Relaxed crystal structures

La3O4Cl (P4/mmm), relaxed in r2SCAN:
{"group": "P4/mmm", "cell": {"a": 4.084, "c": 9.356}, "sites": [["La", "1a", 0, 0, 0], ["La", "2h", 0.5, 0.5, 0.2704], ["O", "4i", 0, 0.5, 0.1592], ["Cl", "1b", 0, 0, 0.5]]}

La3O4Cl (I-4m2), no spin, relaxed in r2SCAN:
{"group": "I-4m2", "cell": {"a": 4.159, "c": 19.483}, "sites": [["La", "2a", 0, 0, 0], ["La", "4e", 0, 0, 0.3728], ["O", "4f", 0, 0.5, 0.0724], ["O", "4f", 0, 0.5, 0.5793], ["Cl", "2c", 0, 0.5, 0.25]]}

La3O4I (P4/mmm), relaxed in r2SCAN:
{"group": "P4/mmm", "cell": {"a": 4.145, "c": 9.809}, "sites": [["La", "1a", 0, 0, 0], ["La", "2h", 0.5, 0.5, 0.2534], ["O", "4i", 0, 0.5, 0.1506], ["I", "1b", 0, 0, 0.5]]}

La17GdO24Cl6 (P2/m), relaxed in r2SCAN:
{"group": "P2/m", "cell": {"a": 9.109, "b": 9.331, "c": 11.521, "beta": 108.44}, "sites": [["Gd", "1a", 0, 0, 0], ["La", "1c", 0, 0, 0.5], ["La", "2m", 0.3336, 0, 0.8339], ["La", "2m", 0.3325, 0, 0.3326], ["La", "4o", 0.3301, 0.2691, 0.0824], ["La", "4o", -0.0008, 0.2689, 0.2476], ["La", "4o", 0.3335, 0.2712, 0.5835], ["O", "4o", 0.1636, 0.1537, 0.9184], ["O", "4o", 0.1628, 0.1544, 0.163], ["O", "4o", 0.4988, 0.16, 0.2498], ["O", "4o", 0.1666, 0.1599, 0.4162], ["O", "4o", 0.1674, 0.1592, 0.6675], ["O", "2j", 0.5, 0.1602, 0], ["O", "2l", 0.5, 0.16, 0.5], ["Cl", "1b", 0, 0.5, 0], ["Cl", "1f", 0, 0.5, 0.5], ["Cl", "2n", 0.322, 0.5, 0.8362], ["Cl", "2n", 0.3374, 0.5, 0.329]]}

La17GdO24ICl5 (P1), relaxed in r2SCAN:
{"group": "P1", "cell": {"a": 9.154, "b": 11.639, "c": 9.832, "alpha": 98.78, "beta": 95.6, "gamma": 107.54}, "sites": [["Gd", "1a", 0.0001, 0.0002, 0.0006], ["La", "1a", -0.0005, 0.4984, -0.0017], ["La", "1a", 0.3317, 0.8323, -0.0045], ["La", "1a", 0.667, 0.1673, -0.0023], ["La", "1a", 0.3337, 0.3335, 0.0037], ["La", "1a", 0.6668, 0.6665, 0.0015], ["La", "1a", 0.3752, 0.1252, 0.2595], ["La", "1a", 0.708, 0.9625, 0.2526], ["La", "1a", 0.0419, 0.2923, 0.2606], ["La", "1a", 0.0473, 0.7931, 0.2529], ["La", "1a", 0.3769, 0.6284, 0.2625], ["La", "1a", 0.7133, 0.4603, 0.2633], ["La", "1a", 0.6248, 0.8721, 0.7413], ["La", "1a", 0.2878, 0.0407, 0.7421], ["La", "1a", 0.9544, 0.7064, 0.7412], ["La", "1a", 0.9577, 0.2054, 0.7425], ["La", "1a", 0.6196, 0.3732, 0.7373], ["La", "1a", 0.2904, 0.5371, 0.7371], ["O", "1a", 0.1882, 0.9438, 0.1476], ["O", "1a", 0.8628, 0.1073, 0.1483], ["O", "1a", 0.1887, 0.1888, 0.1535], ["O", "1a", 0.8622, 0.8621, 0.1499], ["O", "1a", 0.5249, 0.2776, 0.1597], ["O", "1a", 0.5271, 0.7756, 0.1553], ["O", "1a", 0.1945, 0.4419, 0.1594], ["O", "1a", 0.859, 0.6094, 0.1556], ["O", "1a", 0.1935, 0.6902, 0.1452], ["O", "1a", 0.858, 0.3576, 0.1492], ["O", "1a", 0.5224, 0.0257, 0.1451], ["O", "1a", 0.5272, 0.527, 0.1582], ["O", "1a", 0.8092, 0.0565, 0.8472], ["O", "1a", 0.1385, 0.8912, 0.846], ["O", "1a", 0.812, 0.8119, 0.8551], ["O", "1a", 0.139, 0.139, 0.8572], ["O", "1a", 0.4726, 0.7225, 0.8418], ["O", "1a", 0.4739, 0.2243, 0.8443], ["O", "1a", 0.8065, 0.5557, 0.8435], ["O", "1a", 0.1404, 0.3904, 0.845], ["O", "1a", 0.8057, 0.3068, 0.8438], ["O", "1a", 0.1405, 0.6394, 0.8427], ["O", "1a", 0.4737, 0.9735, 0.8436], ["O", "1a", 0.4746, 0.4745, 0.8515], ["I", "1a", -0.0801, -0.0796, 0.5301], ["Cl", "1a", 0.0787, 0.5776, 0.4732], ["Cl", "1a", 0.4071, 0.9131, 0.4712], ["Cl", "1a", 0.7496, 0.2444, 0.4722], ["Cl", "1a", 0.2571, 0.2564, 0.5273], ["Cl", "1a", 0.5845, 0.5832, 0.5285]]}

La23GdO32Cl8 (P4mm), relaxed in r2SCAN:
{"group": "P4mm", "cell": {"a": 11.534, "c": 9.346}, "sites": [["Gd", "1a", 0, 0, 0.2565], ["La", "4d", 0.2485, 0.2485, 0.2706], ["La", "2c", 0.5, 0, 0.2704], ["La", "1b", 0.5, 0.5, 0.271], ["La", "1a", 0, 0, 0.7271], ["La", "4d", 0.2501, 0.2501, 0.7287], ["La", "2c", 0.5, 0, 0.729], ["La", "1b", 0.5, 0.5, 0.7295], ["La", "4e", 0.2497, 0, -0.0009], ["La", "4f", 0.2502, 0.5, 0.0005], ["O", "4d", 0.1231, 0.1231, 0.1592], ["O", "4d", 0.3746, 0.3746, 0.1603], ["O", "8g", 0.1248, 0.3745, 0.1591], ["O", "4d", 0.125, 0.125, 0.8398], ["O", "4d", 0.3751, 0.3751, 0.8409], ["O", "8g", 0.125, 0.375, 0.8404], ["Cl", "4e", 0.2468, 0, 0.4981], ["Cl", "4f", 0.2482, 0.5, 0.5003]]}

La22GdThO32Cl8 (P4mm), relaxed in r2SCAN:
{"group": "P4mm", "cell": {"a": 11.575, "c": 9.324}, "sites": [["Gd", "1a", 0, 0, 0.249], ["La", "4d", 0.2494, 0.2494, 0.2694], ["La", "2c", 0.5, 0, 0.2706], ["La", "1b", 0.5, 0.5, 0.2733], ["Th", "1a", 0, 0, 0.7281], ["La", "4d", 0.2539, 0.2539, 0.7263], ["La", "2c", 0.5, 0, 0.7294], ["La", "1b", 0.5, 0.5, 0.7263], ["La", "4e", 0.2524, 0, -0.0005], ["La", "4f", 0.2508, 0.5, 0.001], ["O", "4d", 0.1247, 0.1247, 0.1539], ["O", "4d", 0.3746, 0.3746, 0.1601], ["O", "8g", 0.1251, 0.3743, 0.1574], ["O", "4d", 0.1219, 0.1219, 0.8281], ["O", "4d", 0.3754, 0.3754, 0.8411], ["O", "8g", 0.1265, 0.3737, 0.8408], ["Cl", "4e", 0.2935, 0, 0.5008], ["Cl", "4f", 0.266, 0.5, 0.5027]]}

La23GdO31Cl8F (Cm), relaxed in r2SCAN:
{"group": "Cm", "cell": {"a": 16.707, "b": 16.273, "c": 9.597, "beta": 101.2}, "sites": [["Gd", "2a", 1.0225, 0, 0.2589], ["La", "2a", 0.2881, 0, 0.2697], ["La", "2a", 0.5311, 0, 0.265], ["La", "2a", 0.7798, 0, 0.27], ["La", "4b", 0.0322, 0.2511, 0.2626], ["La", "4b", 0.2795, 0.2479, 0.2641], ["La", "2a", -0.0314, 0, 0.7345], ["La", "2a", 0.2168, 0, 0.7298], ["La", "2a", 0.4707, 0, 0.7306], ["La", "2a", 0.7223, 0, 0.7334], ["La", "4b", -0.0322, 0.2515, 0.7319], ["La", "4b", 0.2217, 0.2525, 0.73], ["La", "4b", 0.1241, 0.1294, 0.9898], ["La", "4b", 0.3746, 0.1245, -0.0036], ["La", "4b", 0.6259, 0.124, -0.0026], ["La", "4b", 0.8755, 0.1253, 1.0025], ["F", "2a", 0.1416, 0, 0.1637], ["O", "2a", 0.3932, 0, 0.1555], ["O", "2a", 0.643, 0, 0.1581], ["O", "2a", 0.8941, 0, 0.1676], ["O", "4b", 0.1419, 0.2504, 0.1501], ["O", "4b", 0.3933, 0.2498, 0.1603], ["O", "4b", 0.0194, 0.1212, 0.1583], ["O", "4b", 0.265, 0.1206, 0.1504], ["O", "4b", 0.5171, 0.1253, 0.1508], ["O", "4b", 0.7677, 0.125, 0.1571], ["O", "2a", 0.1075, 0, 0.846], ["O", "2a", 0.3552, 0, 0.8304], ["O", "2a", 0.6083, 0, 0.8354], ["O", "2a", 0.859, 0, 0.8467], ["O", "4b", 0.1068, 0.2503, 0.8313], ["O", "4b", 0.3582, 0.249, 0.8421], ["O", "4b", -0.0161, 0.1263, 0.8452], ["O", "4b", 0.2315, 0.126, 0.8407], ["O", "4b", 0.4828, 0.1245, 0.8443], ["O", "4b", 0.735, 0.1244, 0.8485], ["Cl", "4b", 0.1838, 0.1328, 0.4672], ["Cl", "4b", 0.4099, 0.1238, 0.4728], ["Cl", "4b", 0.6283, 0.1241, 0.4948], ["Cl", "4b", 0.8458, 0.1336, 0.524]]}

La17CmO24Cl6 (P2/m), relaxed in r2SCAN:
{"group": "P2/m", "cell": {"a": 9.119, "b": 9.34, "c": 11.534, "beta": 108.44}, "sites": [["Cm", "1a", 0, 0, 0], ["La", "1c", 0, 0, 0.5], ["La", "2m", 0.3335, 0, 0.8337], ["La", "2m", 0.3328, 0, 0.3329], ["La", "4o", 0.3315, 0.2696, 0.0828], ["La", "4o", -0.0006, 0.2695, 0.2486], ["La", "4o", 0.3334, 0.2709, 0.5835], ["O", "4o", 0.1649, 0.1559, 0.9177], ["O", "4o", 0.1645, 0.1564, 0.1646], ["O", "4o", 0.4993, 0.1597, 0.2499], ["O", "4o", 0.1666, 0.1597, 0.4164], ["O", "4o", 0.1671, 0.1592, 0.6672], ["O", "2j", 0.5, 0.1598, 0], ["O", "2l", 0.5, 0.1597, 0.5], ["Cl", "1b", 0, 0.5, 0], ["Cl", "1f", 0, 0.5, 0.5], ["Cl", "2n", 0.3259, 0.5, 0.8353], ["Cl", "2n", 0.3362, 0.5, 0.3304]]}

La17GdO24Cl6 (P1), relaxed in r2SCAN:
{"group": "P1", "cell": {"a": 9.137, "b": 11.629, "c": 9.7, "alpha": 99.33, "beta": 94.88, "gamma": 107.37}, "sites": [["La", "1a", 0, 0, 0], ["La", "1a", -0.0003, 0.4996, 0.9967], ["La", "1a", 0.3334, 0.834, 0.9976], ["La", "1a", 0.6661, 0.1662, 0.998], ["La", "1a", 0.3336, 0.3337, -0.0008], ["La", "1a", 0.6676, 0.6671, 0.0012], ["Gd", "1a", 0.3712, 0.1271, 0.25], ["La", "1a", 0.7046, 0.964, 0.264], ["La", "1a", 0.0409, 0.2952, 0.2624], ["La", "1a", 0.0434, 0.7963, 0.2633], ["La", "1a", 0.3731, 0.6298, 0.2629], ["La", "1a", 0.7083, 0.46, 0.2633], ["La", "1a", 0.6268, 0.8704, 0.7341], ["La", "1a", 0.2916, 0.039, 0.7333], ["La", "1a", 0.9574, 0.7053, 0.7341], ["La", "1a", 0.9585, 0.2029, 0.7338], ["La", "1a", 0.6238, 0.3711, 0.7333], ["La", "1a", 0.2946, 0.5389, 0.7339], ["O", "1a", 0.1928, 0.9472, 0.1594], ["O", "1a", 0.8593, 0.1101, 0.1574], ["O", "1a", 0.1927, 0.1923, 0.1537], ["O", "1a", 0.8582, 0.8608, 0.157], ["O", "1a", 0.5219, 0.2761, 0.1599], ["O", "1a", 0.5258, 0.7773, 0.1574], ["O", "1a", 0.1921, 0.4428, 0.1561], ["O", "1a", 0.858, 0.6109, 0.1592], ["O", "1a", 0.1903, 0.6929, 0.1486], ["O", "1a", 0.8574, 0.3583, 0.1495], ["O", "1a", 0.5213, 0.0278, 0.1516], ["O", "1a", 0.5249, 0.5266, 0.156], ["O", "1a", 0.8075, 0.0564, 0.8404], ["O", "1a", 0.1426, 0.8889, 0.8391], ["O", "1a", 0.8099, 0.8073, 0.8488], ["O", "1a", 0.1432, 0.1408, 0.8466], ["O", "1a", 0.4746, 0.7235, 0.8407], ["O", "1a", 0.4765, 0.2226, 0.8407], ["O", "1a", 0.8096, 0.5554, 0.8391], ["O", "1a", 0.141, 0.3893, 0.8361], ["O", "1a", 0.8086, 0.306, 0.8417], ["O", "1a", 0.1424, 0.64, 0.8413], ["O", "1a", 0.4758, 0.9733, 0.8419], ["O", "1a", 0.4766, 0.4741, 0.8473], ["Cl", "1a", 0.9186, 0.9218, 0.5271], ["Cl", "1a", 0.0826, 0.576, 0.4707], ["Cl", "1a", 0.4157, 0.9071, 0.4712], ["Cl", "1a", 0.7579, 0.2455, 0.4714], ["Cl", "1a", 0.281, 0.239, 0.5134], ["Cl", "1a", 0.5863, 0.5889, 0.5268]]}

La17GdO24Cl6 (P1), relaxed in r2SCAN:
{"group": "P1", "cell": {"a": 9.286, "b": 11.739, "c": 10.137, "alpha": 89.96, "beta": 105.93, "gamma": 108.55}, "sites": [["La", "1a", 0, 0, 0], ["La", "1a", -0.0018, 0.4995, 0.0001], ["La", "1a", 0.3327, 0.8339, -0.0004], ["La", "1a", 0.6653, 0.1661, -0.0001], ["La", "1a", 0.3321, 0.3321, -0.0002], ["La", "1a", 0.6667, 0.6663, 0.0002], ["Gd", "1a", 0.4142, 0.1034, 0.2449], ["La", "1a", 0.7494, 0.9385, 0.255], ["La", "1a", 0.086, 0.7731, 0.2553], ["La", "1a", 0.4172, 0.6042, 0.2543], ["La", "1a", 0.7491, 0.4353, 0.2552], ["La", "1a", 0.0856, 0.27, 0.2551], ["La", "1a", 0.2475, 0.062, 0.743], ["La", "1a", 0.5812, 0.8953, 0.7433], ["La", "1a", 0.9141, 0.7283, 0.7444], ["La", "1a", 0.2476, 0.5617, 0.745], ["La", "1a", 0.5797, 0.3945, 0.7431], ["La", "1a", 0.9128, 0.2279, 0.7432], ["O", "1a", 0.2175, 0.9318, 0.1446], ["O", "1a", 0.5475, 0.762, 0.1443], ["O", "1a", 0.8812, 0.5952, 0.1463], ["O", "1a", 0.2135, 0.428, 0.1444], ["O", "1a", 0.544, 0.2582, 0.1448], ["O", "1a", 0.8806, 0.0951, 0.1443], ["O", "1a", 0.2218, 0.1785, 0.1612], ["O", "1a", 0.5506, 0.0143, 0.1607], ["O", "1a", 0.8865, 0.847, 0.1596], ["O", "1a", 0.219, 0.6806, 0.159], ["O", "1a", 0.5519, 0.5119, 0.1589], ["O", "1a", 0.8846, 0.3454, 0.159], ["O", "1a", 0.1132, 0.9033, 0.8398], ["O", "1a", 0.4466, 0.7368, 0.8402], ["O", "1a", 0.7791, 0.5693, 0.8407], ["O", "1a", 0.1118, 0.4026, 0.8403], ["O", "1a", 0.4459, 0.2364, 0.8407], ["O", "1a", 0.7797, 0.0697, 0.8409], ["O", "1a", 0.1172, 0.1541, 0.8539], ["O", "1a", 0.4506, 0.9875, 0.8533], ["O", "1a", 0.7844, 0.821, 0.8545], ["O", "1a", 0.1174, 0.6543, 0.8551], ["O", "1a", 0.4509, 0.4872, 0.8545], ["O", "1a", 0.7831, 0.3208, 0.8532], ["Cl", "1a", 0.3437, 0.9706, 0.4915], ["Cl", "1a", 0.6662, 0.7898, 0.4994], ["Cl", "1a", -0.0007, 0.6244, 0.4999], ["Cl", "1a", 0.3318, 0.4593, 0.4995], ["Cl", "1a", 0.6492, 0.2772, 0.4915], ["Cl", "1a", -0.0011, 0.1246, 0.4996]]}
